Relaxed point defects in LiTaO3 (R3c)

Each is one defect in a periodic cell, named by the atoms that it adds and removes. Nearby atoms may have rearranged, and its site needn't be the most stable one. Unless it was free, the lattice is the bulk crystal's, which may come from another functional.

Rh in place of one Ta atom (Li16O48RhTa15, charge -1, atomic moments summing to 1 μB), loosely relaxed in r2SCAN:
80
Lattice="-5.1368 -8.8972 0 -10.2736 0 0 -5.1368 -2.9657 -9.2009" pbc="T T T"
Li -15.419 -11.842 -9.179
Li -17.96 -7.416 -9.172
Li -12.854 -7.419 -9.174
Li -5.126 -2.963 -9.066
Ta -17.979 -10.372 -8.48
Ta -12.838 -10.374 -8.476
Ta -15.41 -5.925 -8.478
Ta -10.272 -5.924 -8.475
O -14.493 -10.588 -7.521
O -9.328 -10.571 -7.515
O -17.325 -8.836 -7.519
O -12.197 -8.841 -7.52
O -14.413 -7.26 -7.514
O -9.287 -7.256 -7.507
O -11.928 -6.129 -7.52
O -6.798 -6.14 -7.529
O -14.789 -4.422 -7.491
O -9.62 -4.402 -7.512
O -11.836 -2.802 -7.521
O -6.707 -2.781 -7.488
Li -15.414 -8.899 -6.875
Li -10.286 -8.97 -6.84
Li -12.891 -4.417 -6.848
Li -7.623 -4.435 -6.84
Rh -5.129 -2.95 -6.256
Ta -12.846 -7.407 -6.18
Ta -7.712 -7.412 -6.182
Ta -10.279 -2.964 -6.179
O -16.058 -10.324 -5.222
O -10.915 -10.326 -5.183
O -13.844 -8.741 -5.219
O -8.697 -8.727 -5.209
O -16.332 -7.613 -5.214
O -11.205 -7.617 -5.213
O -13.493 -5.886 -5.219
O -8.349 -5.881 -5.219
O -11.292 -4.284 -5.227
O -6.151 -4.275 -5.161
O -13.778 -3.163 -5.195
O -8.65 -3.161 -5.2
Li -7.739 -10.379 -4.609
Li -5.133 -5.895 -4.611
Li -7.686 -1.513 -4.618
Li -10.274 -5.937 -4.529
Ta -15.41 -8.889 -3.877
Ta -10.299 -8.945 -3.912
Ta -12.874 -4.412 -3.898
Ta -7.644 -4.437 -3.914
O -11.942 -9.096 -2.91
O -6.787 -9.096 -2.917
O -14.757 -7.368 -2.912
O -9.646 -7.375 -2.928
O -11.853 -5.751 -2.926
O -6.708 -5.787 -2.898
O -9.343 -4.661 -2.927
O -4.221 -4.657 -2.906
O -12.19 -2.908 -2.917
O -7.075 -2.913 -2.884
O -9.293 -1.318 -2.898
O -4.136 -1.32 -2.896
Li -12.823 -7.393 -2.263
Li -7.743 -7.414 -2.279
Li -10.263 -2.996 -2.271
Li -5.145 -2.965 -2.281
Ta -10.267 -5.923 -1.62
Ta -5.149 -5.935 -1.577
Ta -7.711 -1.47 -1.582
Ta -2.566 -1.48 -1.581
O -8.344 -8.853 -0.604
O -13.495 -8.846 -0.605
O -6.133 -7.264 -0.606
O -11.28 -7.245 -0.633
O -13.772 -6.133 -0.607
O -8.629 -6.145 -0.617
O -10.913 -4.399 -0.622
O -5.785 -4.402 -0.613
O -8.712 -2.793 -0.598
O -3.571 -2.808 -0.617
O -11.199 -1.679 -0.604
O -6.064 -1.683 -0.608

Rh in place of one Ta atom (Li16O48RhTa15, charge +1, atomic moments summing to 2.8 μB), loosely relaxed in r2SCAN:
80
Lattice="-5.1368 -8.8972 0 -10.2736 0 0 -5.1368 -2.9657 -9.2009" pbc="T T T"
Li -12.835 -7.393 -9.163
Li -7.72 -7.416 -9.158
Li -10.262 -2.982 -9.166
Li -5.13 -2.964 -9.154
Ta -17.979 -10.38 -8.475
Ta -12.834 -10.375 -8.48
Ta -15.408 -5.921 -8.478
Ta -10.271 -5.931 -8.488
O -14.488 -10.599 -7.527
O -9.357 -10.612 -7.482
O -12.19 -8.859 -7.509
O -17.336 -8.849 -7.521
O -14.409 -7.246 -7.515
O -9.268 -7.246 -7.515
O -11.921 -6.153 -7.528
O -6.779 -6.134 -7.514
O -14.783 -4.389 -7.474
O -9.639 -4.4 -7.522
O -11.857 -2.805 -7.501
O -6.69 -2.796 -7.464
Li -15.409 -8.898 -6.852
Li -10.266 -8.906 -6.877
Li -12.844 -4.462 -6.881
Li -7.708 -4.45 -6.875
Ta -12.848 -7.416 -6.188
Ta -7.701 -7.417 -6.188
Ta -10.276 -2.957 -6.187
Rh -5.141 -2.958 -6.226
O -10.915 -10.397 -5.233
O -16.047 -10.33 -5.223
O -13.849 -8.736 -5.224
O -8.727 -8.741 -5.231
O -11.199 -7.65 -5.214
O -16.336 -7.627 -5.216
O -13.476 -5.867 -5.23
O -8.317 -5.867 -5.223
O -11.304 -4.275 -5.222
O -6.073 -4.249 -5.235
O -8.62 -3.189 -5.225
O -13.836 -3.139 -5.222
Li -7.7 -10.349 -4.575
Li -15.384 -5.946 -4.585
Li -10.266 -5.935 -4.584
Li -7.726 -1.499 -4.585
Ta -15.406 -8.895 -3.874
Ta -10.252 -8.868 -3.866
Ta -12.827 -4.47 -3.866
Ta -7.74 -4.442 -3.86
O -11.917 -9.12 -2.943
O -6.79 -9.11 -2.927
O -14.762 -7.366 -2.916
O -9.625 -7.361 -2.904
O -11.846 -5.776 -2.895
O -6.705 -5.764 -2.933
O -9.363 -4.653 -2.907
O -4.223 -4.659 -2.939
O -12.204 -2.917 -2.938
O -7.053 -2.917 -2.937
O -9.272 -1.326 -2.914
O -4.137 -1.325 -2.929
Li -12.849 -7.434 -2.268
Li -7.691 -7.423 -2.285
Li -10.277 -2.952 -2.272
Li -5.136 -2.97 -2.278
Ta -5.145 -5.928 -1.581
Ta -7.704 -1.476 -1.582
Ta -2.568 -1.488 -1.583
Ta -10.281 -5.929 -1.541
O -8.333 -8.857 -0.605
O -13.483 -8.845 -0.619
O -11.277 -7.264 -0.604
O -6.143 -7.258 -0.616
O -13.784 -6.147 -0.593
O -8.631 -6.134 -0.594
O -10.924 -4.401 -0.603
O -5.785 -4.399 -0.629
O -8.712 -2.793 -0.607
O -3.573 -2.812 -0.63
O -11.198 -1.689 -0.608
O -6.06 -1.688 -0.621

Rh in place of one Ta atom (Li16O48RhTa15, charge +3, atomic moments summing to 0.9 μB), loosely relaxed in r2SCAN:
80
Lattice="-5.1368 -8.8972 0 -10.2736 0 0 -5.1368 -2.9657 -9.2009" pbc="T T T"
Li -12.824 -7.347 -9.167
Li -10.247 -3.007 -9.169
Li -7.752 -7.413 -9.148
Ta -17.959 -10.361 -8.502
Ta -12.87 -10.347 -8.517
Ta -15.42 -5.941 -8.48
Ta -10.27 -5.931 -8.495
O -14.487 -10.61 -7.527
O -9.359 -10.616 -7.463
O -12.175 -8.893 -7.467
O -17.347 -8.839 -7.522
O -14.405 -7.244 -7.508
O -9.256 -7.23 -7.516
O -11.921 -6.188 -7.536
O -6.776 -6.114 -7.484
O -14.796 -4.38 -7.46
O -9.671 -4.391 -7.521
O -11.892 -2.789 -7.453
O -6.688 -2.782 -7.43
Li -10.243 -8.861 -6.903
Li -12.805 -4.505 -6.92
Li -7.771 -4.473 -6.888
Li -15.416 -8.894 -6.823
Rh -5.152 -2.958 -6.282
Ta -12.851 -7.418 -6.182
Ta -7.697 -7.414 -6.182
Ta -10.281 -2.953 -6.18
O -10.897 -10.444 -5.232
O -16.034 -10.33 -5.211
O -13.849 -8.725 -5.213
O -8.748 -8.743 -5.238
O -16.34 -7.636 -5.211
O -11.2 -7.642 -5.197
O -8.31 -5.862 -5.205
O -13.471 -5.838 -5.241
O -11.313 -4.27 -5.207
O -6.059 -4.229 -5.234
O -8.597 -3.201 -5.239
O -13.894 -3.139 -5.234
Li -7.677 -10.305 -4.55
Li -15.377 -5.974 -4.579
Li -10.257 -5.926 -4.642
Li -7.747 -1.492 -4.543
Ta -15.405 -8.892 -3.861
Ta -10.246 -8.812 -3.846
Ta -12.787 -4.502 -3.838
Ta -7.766 -4.445 -3.828
O -4.235 -4.639 -2.975
O -4.14 -1.333 -2.96
O -11.908 -9.124 -2.948
O -6.792 -9.116 -2.922
O -14.768 -7.349 -2.917
O -9.61 -7.346 -2.87
O -11.851 -5.798 -2.865
O -6.711 -5.762 -2.923
O -9.382 -4.647 -2.881
O -12.204 -2.921 -2.939
O -7.057 -2.915 -2.936
O -9.268 -1.318 -2.906
Li -12.875 -7.459 -2.282
Li -7.67 -7.435 -2.315
Li -5.147 -2.961 -2.28
Li -10.27 -2.925 -2.284
Ta -5.15 -5.92 -1.586
Ta -7.699 -1.474 -1.575
Ta -2.571 -1.495 -1.587
Ta -10.28 -5.914 -1.514
O -8.327 -8.851 -0.603
O -13.474 -8.831 -0.623
O -11.259 -7.264 -0.575
O -6.131 -7.254 -0.589
O -13.789 -6.141 -0.592
O -8.623 -6.104 -0.565
O -10.941 -4.399 -0.579
O -5.784 -4.394 -0.635
O -8.726 -2.774 -0.594
O -3.58 -2.811 -0.637
O -11.214 -1.679 -0.585
O -6.061 -1.685 -0.616
Li -15.38 -8.898 -0.069

Ti in place of one Ta atom (Li16O48Ta15Ti, charge +1), loosely relaxed in r2SCAN:
80
Lattice="-5.1368 -8.8972 0 -10.2736 0 0 -5.1368 -2.9657 -9.2009" pbc="T T T"
Li -15.439 -3.074 -9.169
Li -12.823 -7.37 -9.137
Li -7.703 -7.403 -9.129
Li -10.223 -3.034 -9.15
Ta -17.785 -10.37 -8.567
Ta -12.839 -10.354 -8.467
Ta -15.429 -5.917 -8.466
Ta -10.268 -5.943 -8.466
O -11.742 -2.838 -7.58
O -14.463 -10.588 -7.503
O -17.296 -8.863 -7.502
O -12.195 -8.831 -7.493
O -14.421 -7.251 -7.506
O -9.29 -7.28 -7.503
O -6.831 -6.166 -7.55
O -11.938 -6.125 -7.531
O -14.878 -4.4 -7.536
O -9.613 -4.426 -7.497
O -6.72 -2.807 -7.529
O -9.101 -10.705 -7.182
Li -7.736 -4.504 -6.886
Li -12.951 -4.367 -6.939
Li -15.387 -8.888 -6.815
Li -10.288 -8.874 -6.736
Ta -12.86 -7.373 -6.192
Ta -7.703 -7.418 -6.178
Ta -10.277 -2.975 -6.168
Ti -5.417 -2.961 -6.176
O -13.791 -2.556 -5.96
O -13.506 -5.763 -5.257
O -16.024 -10.321 -5.23
O -10.998 -10.33 -5.209
O -13.854 -8.684 -5.206
O -8.75 -8.699 -5.212
O -16.342 -7.616 -5.2
O -11.23 -7.598 -5.203
O -8.323 -5.874 -5.219
O -11.342 -4.256 -5.195
O -8.628 -3.192 -5.204
O -6.107 -4.297 -5.149
Li -7.682 -10.286 -4.601
Li -10.196 -5.982 -4.62
Li -5.129 -5.924 -4.567
Li -7.747 -1.465 -4.54
Ta -15.407 -8.889 -3.869
Ta -10.313 -8.923 -3.88
Ta -7.686 -4.447 -3.874
Ta -12.767 -4.604 -3.786
O -12.277 -2.928 -3.021
O -11.948 -9.11 -2.893
O -6.8 -9.125 -2.945
O -14.761 -7.355 -2.908
O -9.644 -7.376 -2.921
O -6.716 -5.777 -2.873
O -9.389 -4.673 -2.941
O -4.202 -4.661 -2.927
O -7.082 -2.93 -2.886
O -9.277 -1.312 -2.901
O -4.167 -1.34 -2.925
O -11.877 -5.888 -2.837
Li -12.888 -7.518 -2.261
Li -7.705 -7.466 -2.309
Li -10.306 -2.937 -2.261
Li -5.148 -2.986 -2.24
Ta -10.172 -5.911 -1.577
Ta -5.154 -5.949 -1.557
Ta -7.712 -1.498 -1.552
Ta -2.602 -1.492 -1.601
O -11.215 -1.755 -0.684
O -13.487 -8.851 -0.571
O -8.326 -8.845 -0.629
O -11.184 -7.297 -0.604
O -6.101 -7.28 -0.577
O -8.565 -6.109 -0.609
O -10.937 -4.456 -0.637
O -5.774 -4.411 -0.612
O -8.726 -2.818 -0.609
O -3.586 -2.815 -0.624
O -6.061 -1.707 -0.609
O -13.786 -6.192 -0.523

Ti in place of one Ta atom (Li16O48Ta15Ti, charge +3), loosely relaxed in r2SCAN:
80
Lattice="-5.1368 -8.8972 0 -10.2736 0 0 -5.1368 -2.9657 -9.2009" pbc="T T T"
Li -12.8 -7.381 -9.112
Li -7.74 -7.418 -9.099
Li -10.196 -3.042 -9.142
Ta -17.8 -10.352 -8.572
Ta -12.878 -10.377 -8.464
Ta -15.405 -5.964 -8.503
Ta -10.264 -5.945 -8.481
O -14.531 -10.608 -7.517
O -17.307 -8.839 -7.498
O -14.396 -7.262 -7.496
O -9.229 -7.221 -7.49
O -11.906 -6.222 -7.508
O -6.754 -6.093 -7.504
O -14.697 -4.438 -7.498
O -9.735 -4.393 -7.485
O -6.902 -2.958 -7.497
O -9.354 -10.479 -7.376
O -12.202 -8.922 -7.438
O -11.949 -2.799 -7.426
Li -12.777 -4.541 -6.987
Li -10.312 -8.747 -6.882
Li -15.394 -8.9 -6.834
Li -7.928 -4.566 -6.847
Ti -5.488 -3.341 -6.473
Ta -12.865 -7.428 -6.164
Ta -7.645 -7.394 -6.175
Ta -10.322 -2.933 -6.147
O -4.005 -2.024 -5.985
O -10.424 -10.538 -5.367
O -16.07 -10.299 -5.195
O -13.84 -8.75 -5.19
O -11.188 -7.697 -5.208
O -16.288 -7.584 -5.189
O -8.344 -5.85 -5.233
O -13.467 -5.834 -5.205
O -6.139 -4.363 -5.174
O -11.398 -4.255 -5.19
O -8.694 -3.195 -5.173
O -8.654 -8.622 -5.125
Li -10.249 -5.932 -4.857
Li -5.102 -5.923 -4.514
Li -7.613 -10.204 -4.429
Li -7.906 -1.515 -4.404
Ta -15.401 -8.86 -3.869
Ta -7.718 -4.482 -3.86
Ta -10.182 -8.805 -3.813
Ta -12.74 -4.644 -3.732
O -11.872 -9.196 -3.004
O -12.26 -2.956 -2.978
O -6.753 -9.131 -2.887
O -14.759 -7.37 -2.855
O -6.725 -5.779 -2.863
O -9.393 -4.66 -2.89
O -4.209 -4.676 -2.934
O -7.069 -2.927 -2.942
O -9.257 -1.286 -2.88
O -4.098 -1.331 -2.93
O -9.566 -7.363 -2.825
O -11.85 -5.928 -2.788
Li -12.867 -7.575 -2.308
Li -5.127 -2.977 -2.34
Li -10.297 -2.893 -2.337
Li -7.632 -7.466 -2.237
Ta -7.662 -1.524 -1.57
Ta -2.59 -1.513 -1.561
Ta -10.175 -5.876 -1.539
Ta -5.157 -5.926 -1.542
O -11.173 -1.748 -0.664
Li -15.376 -8.936 -0.626
O -8.337 -8.856 -0.626
O -13.414 -8.832 -0.641
O -11.17 -7.285 -0.555
O -6.14 -7.269 -0.572
O -10.941 -4.436 -0.572
O -5.789 -4.402 -0.601
O -8.679 -2.82 -0.601
O -3.56 -2.833 -0.592
O -6.027 -1.696 -0.611
O -13.806 -6.172 -0.507
O -8.588 -6.105 -0.547

Ti in place of one Ta atom (Li16O48Ta15Ti, atomic moments summing to 0.8 μB), loosely relaxed in r2SCAN:
80
Lattice="-5.1368 -8.8972 0 -10.2736 0 0 -5.1368 -2.9657 -9.2009" pbc="T T T"
Li -15.422 -11.835 -9.165
Li -12.829 -7.424 -9.192
Li -7.712 -7.414 -9.165
Li -5.131 -2.942 -9.109
Ta -18.015 -10.381 -8.456
Ta -12.815 -10.415 -8.461
Ta -15.413 -5.94 -8.5
Ta -10.267 -5.917 -8.484
O -14.49 -10.596 -7.525
O -9.363 -10.603 -7.507
O -17.336 -8.85 -7.512
O -12.178 -8.871 -7.516
O -14.415 -7.268 -7.525
O -9.264 -7.248 -7.524
O -11.914 -6.16 -7.521
O -6.775 -6.141 -7.519
O -14.731 -4.422 -7.526
O -9.618 -4.405 -7.515
O -11.841 -2.809 -7.527
O -6.677 -2.809 -7.511
Li -15.422 -8.915 -6.873
Li -10.228 -8.895 -6.933
Li -12.819 -4.453 -6.875
Li -7.672 -4.424 -6.844
Ti -5.076 -3.124 -6.254
Ta -12.865 -7.434 -6.204
Ta -7.706 -7.408 -6.184
Ta -10.278 -2.952 -6.188
O -10.95 -10.421 -5.167
O -16.073 -10.329 -5.228
O -13.864 -8.754 -5.231
O -8.724 -8.742 -5.228
O -11.203 -7.708 -5.232
O -16.339 -7.612 -5.211
O -13.468 -5.917 -5.218
O -8.352 -5.881 -5.224
O -11.294 -4.287 -5.245
O -6.144 -4.27 -5.244
O -13.81 -3.204 -5.215
O -8.649 -3.167 -5.202
Li -10.269 -5.892 -4.552
Li -5.131 -5.909 -4.566
Li -2.605 -1.501 -4.624
Li -7.754 -1.491 -4.536
Ta -15.42 -8.89 -3.881
Ta -12.853 -4.43 -3.9
Ta -7.686 -4.432 -3.895
Ta -10.25 -8.85 -3.85
O -11.913 -9.095 -2.914
O -6.8 -9.104 -2.929
O -14.765 -7.374 -2.916
O -9.596 -7.355 -2.908
O -11.826 -5.759 -2.938
O -6.703 -5.766 -2.922
O -9.337 -4.658 -2.924
O -4.216 -4.675 -2.923
O -12.195 -2.916 -2.924
O -7.047 -2.897 -2.934
O -9.277 -1.319 -2.919
O -4.156 -1.334 -2.926
Li -12.833 -7.389 -2.251
Li -10.259 -2.969 -2.296
Li -5.133 -2.98 -2.266
Li -7.684 -7.396 -2.239
Ta -10.273 -5.918 -1.565
Ta -5.141 -5.926 -1.582
Ta -7.707 -1.468 -1.582
Ta -2.565 -1.481 -1.588
O -8.357 -8.855 -0.625
O -13.491 -8.844 -0.621
O -6.152 -7.26 -0.635
O -11.289 -7.24 -0.629
O -13.778 -6.135 -0.603
O -8.64 -6.136 -0.602
O -10.933 -4.381 -0.626
O -5.784 -4.396 -0.628
O -8.708 -2.811 -0.632
O -3.575 -2.809 -0.631
O -11.201 -1.679 -0.608
O -6.068 -1.683 -0.606

Ti in place of one Ta atom (Li16O48Ta15Ti, charge +2, atomic moments summing to 0.8 μB), loosely relaxed in r2SCAN:
80
Lattice="-5.1368 -8.8972 0 -10.2736 0 0 -5.1368 -2.9657 -9.2009" pbc="T T T"
Li -12.812 -7.362 -9.131
Li -7.704 -7.397 -9.126
Li -10.188 -3.073 -9.139
Ta -17.694 -10.348 -8.647
Ta -12.868 -10.34 -8.477
Ta -10.264 -5.955 -8.47
Ta -15.427 -5.899 -8.446
O -11.783 -2.831 -7.564
O -14.49 -10.585 -7.514
O -17.312 -8.873 -7.51
O -12.215 -8.847 -7.48
O -9.282 -7.277 -7.498
O -14.426 -7.232 -7.484
O -11.933 -6.161 -7.532
O -6.821 -6.165 -7.533
O -14.856 -4.361 -7.492
O -9.649 -4.421 -7.497
O -6.802 -2.852 -7.522
O -9.13 -10.706 -7.197
Li -12.861 -4.467 -7.03
Li -7.807 -4.538 -6.891
Li -15.394 -8.888 -6.795
Li -10.352 -8.778 -6.72
Ta -12.873 -7.379 -6.176
Ta -7.7 -7.421 -6.171
Ta -10.286 -2.964 -6.166
Ti -5.53 -3.012 -6.215
O -13.839 -2.407 -6.05
O -10.962 -10.364 -5.229
O -16.03 -10.316 -5.221
O -13.854 -8.698 -5.195
O -8.744 -8.722 -5.217
O -16.342 -7.625 -5.198
O -11.231 -7.618 -5.203
O -8.336 -5.886 -5.21
O -13.498 -5.77 -5.239
O -11.383 -4.239 -5.208
O -8.644 -3.201 -5.201
O -6.134 -4.329 -5.147
Li -10.215 -5.983 -4.657
Li -7.608 -10.228 -4.499
Li -5.123 -5.937 -4.545
Li -7.743 -1.476 -4.529
Ta -15.398 -8.889 -3.862
Ta -10.297 -8.918 -3.873
Ta -7.685 -4.458 -3.868
Ta -12.759 -4.616 -3.759
O -12.27 -2.929 -3.008
O -11.937 -9.125 -2.902
O -6.791 -9.133 -2.935
O -14.769 -7.35 -2.906
O -9.63 -7.374 -2.929
O -6.721 -5.779 -2.857
O -4.202 -4.664 -2.926
O -9.398 -4.65 -2.946
O -7.09 -2.935 -2.883
O -9.274 -1.307 -2.884
O -4.152 -1.344 -2.927
O -11.863 -5.894 -2.816
Li -12.899 -7.522 -2.33
Li -7.697 -7.475 -2.32
Li -5.145 -2.994 -2.252
Li -10.305 -2.91 -2.266
Ta -10.146 -5.864 -1.609
Ta -7.703 -1.499 -1.55
Ta -2.601 -1.494 -1.587
Ta -5.146 -5.955 -1.544
O -11.212 -1.751 -0.659
O -13.468 -8.836 -0.562
O -8.326 -8.839 -0.637
O -11.115 -7.317 -0.627
O -8.558 -6.1 -0.612
O -10.912 -4.454 -0.608
O -5.77 -4.413 -0.612
O -8.723 -2.797 -0.58
O -3.58 -2.817 -0.614
O -6.058 -1.713 -0.606
O -6.085 -7.279 -0.542
O -13.76 -6.19 -0.54
Li -10.29 -0.1 -0.048

Ti in place of one Ta atom (Li16O48Ta15Ti, charge -2, atomic moments summing to 0.9 μB), loosely relaxed in r2SCAN:
80
Lattice="-5.1368 -8.8972 0 -10.2736 0 0 -5.1368 -2.9657 -9.2009" pbc="T T T"
Li -15.433 -11.826 -9.183
Li -17.952 -7.422 -9.172
Li -12.863 -7.425 -9.187
Li -5.13 -2.974 -9
Ta -18.009 -10.397 -8.487
Ta -12.827 -10.393 -8.463
Ta -15.393 -5.916 -8.482
Ta -10.276 -5.921 -8.475
O -14.499 -10.584 -7.52
O -9.345 -10.578 -7.523
O -17.347 -8.849 -7.497
O -12.197 -8.839 -7.521
O -14.414 -7.271 -7.513
O -9.296 -7.259 -7.51
O -11.93 -6.123 -7.518
O -6.804 -6.134 -7.517
O -14.811 -4.427 -7.491
O -9.614 -4.404 -7.512
O -11.834 -2.812 -7.522
O -6.71 -2.784 -7.519
Li -15.426 -8.904 -6.893
Li -10.282 -8.985 -6.829
Li -12.916 -4.412 -6.847
Li -7.603 -4.422 -6.832
Ta -12.847 -7.411 -6.184
Ta -7.7 -7.408 -6.206
Ta -10.285 -2.971 -6.183
Ti -5.102 -2.955 -6.184
O -16.066 -10.327 -5.221
O -10.913 -10.293 -5.202
O -13.844 -8.746 -5.215
O -8.694 -8.709 -5.189
O -16.327 -7.61 -5.216
O -11.209 -7.601 -5.216
O -13.5 -5.896 -5.215
O -8.367 -5.886 -5.214
O -11.271 -4.298 -5.221
O -6.178 -4.237 -5.167
O -13.745 -3.194 -5.217
O -8.654 -3.153 -5.205
Li -5.157 -5.879 -4.613
Li -7.666 -1.509 -4.616
Li -2.605 -1.493 -4.623
Li -10.271 -5.942 -4.509
Ta -10.294 -8.955 -3.934
Ta -15.413 -8.888 -3.881
Ta -7.657 -4.459 -3.934
Ta -12.873 -4.409 -3.906
O -11.944 -9.09 -2.9
O -6.789 -9.092 -2.916
O -14.756 -7.371 -2.912
O -9.661 -7.371 -2.915
O -11.857 -5.751 -2.931
O -6.704 -5.79 -2.907
O -4.226 -4.653 -2.91
O -9.356 -4.647 -2.921
O -12.193 -2.908 -2.913
O -7.089 -2.923 -2.872
O -9.3 -1.32 -2.902
O -4.139 -1.33 -2.899
Li -7.754 -7.408 -2.265
Li -5.154 -2.969 -2.279
Li -12.815 -7.393 -2.247
Li -10.269 -3 -2.245
Ta -10.26 -5.924 -1.621
Ta -5.15 -5.937 -1.581
Ta -7.699 -1.473 -1.606
Ta -2.572 -1.477 -1.582
O -13.504 -8.847 -0.604
O -8.361 -8.849 -0.617
O -6.136 -7.261 -0.613
O -11.291 -7.224 -0.617
O -13.773 -6.124 -0.619
O -8.624 -6.142 -0.628
O -10.922 -4.394 -0.622
O -5.788 -4.401 -0.615
O -8.708 -2.782 -0.588
O -3.573 -2.81 -0.615
O -11.209 -1.684 -0.613
O -6.056 -1.685 -0.611

Ti in place of one Ta atom (Li38O114Ta37Ti, charge -1), loosely relaxed in r2SCAN:
190
Lattice="7.7052 10.3801 4.6005 12.842 -1.4829 -4.6005 -5.1368 11.8629 -4.6005" pbc="T T T"
Li 7.705 10.379 -9.008
O 8.331 8.944 -7.51
O 6.15 10.555 -7.509
O 8.635 11.639 -7.51
Li 5.198 8.924 -6.853
Li 10.216 8.944 -6.849
Li 7.702 13.279 -6.845
Ta 10.271 5.934 -6.181
Ta 2.57 10.381 -6.181
Ta 10.273 14.827 -6.182
Ti 7.703 10.38 -6.123
O 12.2 3.012 -5.228
O 9.273 4.603 -5.229
O 6.783 5.729 -5.228
O 11.923 5.721 -5.226
O 9.626 7.446 -5.211
O 4.494 7.461 -5.224
O 1.56 9.055 -5.228
O 6.694 9.083 -5.218
O 11.838 9.058 -5.224
O -0.924 10.172 -5.225
O 4.204 10.182 -5.211
O 9.334 10.151 -5.219
O 1.919 11.911 -5.229
O 7.089 11.904 -5.219
O 12.194 11.908 -5.231
O 4.137 13.503 -5.23
O 9.283 13.509 -5.214
O 6.783 14.62 -5.222
O 11.922 14.626 -5.226
O 9.63 16.363 -5.228
O 11.838 17.956 -5.228
Li 10.275 2.959 -4.565
Li 2.574 7.42 -4.565
Li 7.7 7.442 -4.599
Li 12.836 7.417 -4.565
Li 10.25 11.844 -4.622
Li -0.006 11.867 -4.565
Li 5.162 11.855 -4.602
Li 7.708 16.306 -4.565
Li 12.849 16.317 -4.565
Ta 10.298 -0.027 -3.856
Ta 12.849 4.444 -3.882
Ta 7.705 4.452 -3.884
Ta -0.008 8.894 -3.882
Ta 5.169 8.908 -3.902
Ta 10.249 8.92 -3.902
Ta -2.604 13.339 -3.856
Ta 2.572 13.345 -3.884
Ta 7.699 13.312 -3.901
Ta 12.839 13.343 -3.883
Ta 10.274 17.803 -3.882
Ta 15.422 17.828 -3.856
O 8.624 -0.209 -2.925
O 5.785 1.53 -2.925
O 10.916 1.534 -2.926
O 3.572 3.124 -2.926
O 8.706 3.127 -2.926
O 13.84 3.116 -2.92
O 6.057 4.241 -2.929
O 11.196 4.244 -2.928
O 3.216 5.976 -2.924
O 8.352 5.979 -2.922
O 13.489 5.979 -2.927
O 1.001 7.571 -2.926
O 6.143 7.57 -2.924
O 11.276 7.585 -2.93
O -1.654 8.697 -2.92
O 3.499 8.682 -2.931
O 8.625 8.693 -2.911
O 13.763 8.692 -2.926
O 0.648 10.423 -2.926
O 5.785 10.425 -2.909
O 10.919 10.43 -2.923
O 16.056 10.428 -2.926
O -1.561 12.022 -2.925
O 3.57 12.02 -2.922
O 8.704 12.019 -2.908
O 13.844 12.021 -2.928
O 0.923 13.138 -2.928
O 6.053 13.136 -2.926
O 11.193 13.14 -2.923
O 16.329 13.139 -2.927
O -1.922 14.877 -2.924
O 3.215 14.875 -2.928
O 8.34 14.869 -2.93
O 13.486 14.872 -2.927
O 1.001 16.468 -2.925
O 6.135 16.469 -2.924
O 11.272 16.47 -2.926
O 16.414 16.469 -2.924
O 3.487 17.586 -2.928
O 8.623 17.588 -2.928
O 13.76 17.582 -2.927
O 10.928 19.325 -2.92
Li 7.709 1.482 -2.268
Li 0.003 5.929 -2.265
Li 5.141 5.93 -2.267
Li 10.278 5.938 -2.273
Li 15.411 5.934 -2.265
Li 2.574 10.372 -2.273
Li 7.707 10.379 -2.269
Li 12.842 10.382 -2.266
Li -0.001 14.825 -2.268
Li 5.135 14.826 -2.266
Li 10.266 14.827 -2.273
Li 15.41 14.83 -2.269
Li 7.704 19.276 -2.264
Ta -0.002 2.959 -1.576
Ta 5.131 2.955 -1.573
Ta 10.278 2.965 -1.588
Ta 2.578 7.425 -1.592
Ta 7.705 7.415 -1.585
Ta 12.828 7.419 -1.592
Ta 17.985 7.417 -1.576
Ta -0.003 11.859 -1.587
Ta 5.136 11.864 -1.585
Ta 10.274 11.863 -1.586
Ta 15.422 11.863 -1.573
Ta 2.562 16.322 -1.573
Ta 7.708 16.299 -1.592
Ta 12.84 16.316 -1.587
Ta 5.131 20.765 -1.576
O 1.924 0.046 -0.618
O 4.132 1.642 -0.625
O 1.647 2.759 -0.619
O 6.787 2.759 -0.625
O 4.493 4.499 -0.627
O 9.63 4.497 -0.629
O 1.569 6.093 -0.627
O 6.703 6.089 -0.624
O 11.838 6.089 -0.627
O 4.22 7.21 -0.623
O 9.353 7.208 -0.623
O 14.484 7.21 -0.624
O 1.922 8.946 -0.627
O 7.061 8.944 -0.62
O 12.193 8.948 -0.625
O 17.334 8.945 -0.621
O 4.132 10.538 -0.625
O 9.271 10.54 -0.619
O 14.403 10.538 -0.627
O 19.544 10.541 -0.619
O 1.648 11.656 -0.626
O 6.782 11.657 -0.617
O 11.92 11.658 -0.621
O 17.057 11.655 -0.623
O 4.49 13.393 -0.624
O 9.629 13.394 -0.625
O 14.763 13.396 -0.628
O 1.563 14.984 -0.627
O 6.7 14.982 -0.626
O 11.837 14.988 -0.628
O 4.217 16.102 -0.625
O 9.353 16.105 -0.624
O 1.924 17.842 -0.625
O 7.06 17.837 -0.627
O 4.133 19.436 -0.621
O 1.645 20.552 -0.617
Li 2.573 4.447 0.034
Li 7.708 4.448 0.035
Li 5.139 8.9 0.037
Li 10.273 8.898 0.037
Li 15.411 8.903 0.034
Li 2.567 13.347 0.035
Li 7.707 13.345 0.037
Li 12.843 13.349 0.035
Li 5.134 17.793 0.034
Ta 5.138 5.932 0.719
Ta 10.273 5.932 0.717
Ta 2.569 10.381 0.717
Ta 7.706 10.381 0.72
Ta 12.842 10.381 0.72
Ta 5.137 14.828 0.72
Ta 10.274 14.828 0.717
O 3.487 5.726 1.672
O 5.785 7.462 1.677
O 10.917 7.463 1.677
O 3.574 9.057 1.677
O 8.705 9.053 1.679
O 13.843 9.054 1.674
O 6.056 10.175 1.678
O 11.191 10.173 1.676
O 8.354 11.909 1.679
O 6.139 13.502 1.677
O 8.624 14.617 1.675
O 5.785 16.358 1.673
Li 7.706 7.41 2.348
Li 5.135 11.864 2.348
Li 10.278 11.864 2.348
